Relaxed structures from a DFT study of these cases:
- W (Im-3m)
- pseudomorphic W on bare MgO(100)

They can include metastable forms and reference structures, such as a clean host or a free molecule. Learned potentials proposed many of the starting structures, and made any amorphous part.

Whole layers (Mg3O3W), relaxed in r2SCAN+rVV10 with the first 2 atoms held:
7
Lattice="2.9664 0 0 0 2.9664 0 0 0 26.2" pbc="T T F"
O 0 0 2
Mg 1.483 1.483 2.04
Mg 0 0 4.111
O 1.483 1.483 4.13
O 0 0 6.187
Mg 1.483 1.483 6.272
W 0 0 8.337

Whole layers (Mg3O3W, net moment 2.3 μB), relaxed in r2SCAN+rVV10 with the first 2 atoms held:
7
Lattice="2.9664 0 0 0 2.9664 0 0 0 26.2" pbc="T T F"
O 0 0 2
Mg 1.483 1.483 2.04
Mg 0 0 4.119
O 1.483 1.483 4.123
O 0 0 6.232
Mg 1.483 1.483 6.219
W 1.483 1.483 9.578

Whole layers (Mg3O3W, net moment 1.6 μB), relaxed in r2SCAN+rVV10 with the first 2 atoms held:
7
Lattice="2.9664 0 0 0 2.9664 0 0 0 26.2" pbc="T T F"
O 0 0 2
Mg 1.483 1.483 2.04
Mg 0 0 4.117
O 1.483 1.483 4.126
O 0 0 6.224
Mg 1.483 1.483 6.237
W 1.483 0 8.953

Whole layers (Mg3O3W), relaxed in PBEsol with the first 2 atoms held:
7
Lattice="2.9664 0 0 0 2.9664 0 0 0 26.2" pbc="T T F"
O 0 0 2
Mg 1.483 1.483 2.04
Mg 0 0 4.123
O 1.483 1.483 4.146
O 0 0 6.217
Mg 1.483 1.483 6.305
W 0 0 8.346

Whole layers (Mg3O3W), relaxed in rev-vdW-DF2 with the first 2 atoms held:
7
Lattice="2.9664 0 0 0 2.9664 0 0 0 26.2" pbc="T T F"
O 0 0 2
Mg 1.483 1.483 2.04
Mg 0 0 4.137
O 1.483 1.483 4.165
O 0 0 6.25
Mg 1.483 1.483 6.331
W 0 0 8.409

Whole layers (Mg3O3W2, net moment 0.9 μB), relaxed in r2SCAN+rVV10 with the first 2 atoms held:
8
Lattice="2.9664 0 0 0 2.9664 0 0 0 26.2" pbc="T T F"
O 0 0 2
Mg 1.483 1.483 2.04
Mg 0 0 4.112
O 1.483 1.483 4.128
O 0 0 6.193
Mg 1.483 1.483 6.254
W 0 0 8.513
W 1.483 1.483 9.986

Whole layers (Mg3O3W2, net moment 0.6 μB), relaxed in r2SCAN+rVV10 with the first 2 atoms held:
8
Lattice="2.9664 0 0 0 2.9664 0 0 0 26.2" pbc="T T F"
O 0 0 2
Mg 1.483 1.483 2.04
Mg 0 0 4.118
O 1.483 1.483 4.124
O 0 0 6.235
Mg 1.483 1.483 6.221
W 1.483 0 8.93
W 0 1.483 10.392

Whole layers (Mg3O3W2, net moment 0.5 μB), relaxed in r2SCAN+rVV10 with the first 2 atoms held:
8
Lattice="2.9664 0 0 0 2.9664 0 0 0 26.2" pbc="T T F"
O 0 0 2
Mg 1.483 1.483 2.04
Mg 0 0 4.12
O 1.483 1.483 4.122
O 0 0 6.238
Mg 1.483 1.483 6.211
W 1.483 1.483 9.933
W 0 0 11.384

Whole layers (Mg3O3W2), relaxed in r2SCAN+rVV10 with the first 2 atoms held:
8
Lattice="2.9664 0 0 0 2.9664 0 0 0 26.2" pbc="T T F"
O 0 0 2
Mg 1.483 1.483 2.04
Mg 0 0 4.113
O 1.483 1.483 4.128
O 0.002 0 6.197
Mg 1.485 1.483 6.252
W 0.008 0.001 8.538
W 1.869 1.484 10.107

Whole layers (Mg3O3W2), relaxed in r2SCAN+rVV10 with the first 2 atoms held:
8
Lattice="2.9664 0 0 0 2.9664 0 0 0 26.2" pbc="T T F"
O 0 0 2
Mg 1.483 1.483 2.04
Mg 0 0 4.113
O 1.483 1.483 4.128
O 0 0.001 6.197
Mg 1.483 1.485 6.252
W 0 0.006 8.537
W 1.483 1.869 10.108

Whole layers (Mg3O3W2), relaxed in PBEsol with the first 2 atoms held:
8
Lattice="2.9664 0 0 0 2.9664 0 0 0 26.2" pbc="T T F"
O 0 0 2
Mg 1.483 1.483 2.04
Mg 2.966 0 4.126
O 1.483 1.483 4.143
O 0.001 0 6.227
Mg 1.485 1.483 6.286
W 0.007 0 8.555
W 1.847 1.483 10.115

Whole layers (Mg3O3W2), relaxed in rev-vdW-DF2 with the first 2 atoms held:
8
Lattice="2.9664 0 0 0 2.9664 0 0 0 26.2" pbc="T T F"
O 0 0 2
Mg 1.483 1.483 2.04
Mg 0 0 4.142
O 1.483 1.483 4.16
O 0.002 0 6.26
Mg 1.485 1.483 6.312
W 2.964 0 8.633
W 1.862 1.483 10.229

Whole layers (Mg3O3W3), relaxed in r2SCAN+rVV10 with the first 2 atoms held:
9
Lattice="2.9664 0 0 0 2.9664 0 0 0 26.2" pbc="T T F"
O 0 0 2
Mg 1.483 1.483 2.04
Mg 0 0 4.118
O 1.483 1.483 4.125
O 0 0 6.236
Mg 1.483 1.483 6.223
W 1.483 0 8.881
W 0 1.483 10.472
W 1.483 0 12.102

Whole layers (Mg3O3W3), relaxed in r2SCAN+rVV10 with the first 2 atoms held:
9
Lattice="2.9664 0 0 0 2.9664 0 0 0 26.2" pbc="T T F"
O 0 0 2
Mg 1.483 1.483 2.04
Mg 0 0 4.12
O 1.483 1.483 4.122
O 0 0 6.238
Mg 1.483 1.483 6.211
W 1.483 1.483 10.011
W 0 0 11.613
W 1.483 1.483 13.22

Whole layers (Mg3O3W3), relaxed in r2SCAN+rVV10 with the first 2 atoms held:
9
Lattice="2.9664 0 0 0 2.9664 0 0 0 26.2" pbc="T T F"
O 0 0 2
Mg 1.483 1.483 2.04
Mg 0.001 0 4.112
O 1.484 1.483 4.129
O 0.003 0 6.187
Mg 1.486 1.483 6.259
W 0.005 0 8.437
W 1.489 1.483 10.062
W 0.006 0 11.673

Whole layers (Mg3O3W3), relaxed in PBEsol with the first 2 atoms held:
9
Lattice="2.9664 0 0 0 2.9664 0 0 0 26.2" pbc="T T F"
O 0 0 2
Mg 1.483 1.483 2.04
Mg 0 0 4.124
O 1.483 1.483 4.147
O 0 0 6.218
Mg 1.483 1.483 6.292
W 0 0 8.45
W 1.483 1.483 10.075
W 0 0 11.668

Whole layers (Mg3O3W3), relaxed in rev-vdW-DF2 with the first 2 atoms held:
9
Lattice="2.9664 0 0 0 2.9664 0 0 0 26.2" pbc="T T F"
O 0 0 2
Mg 1.483 1.483 2.04
Mg 0 0 4.138
O 1.483 1.483 4.164
O 0 0 6.251
Mg 1.483 1.483 6.316
W 0 0 8.516
W 1.483 1.483 10.175
W 0 0 11.798
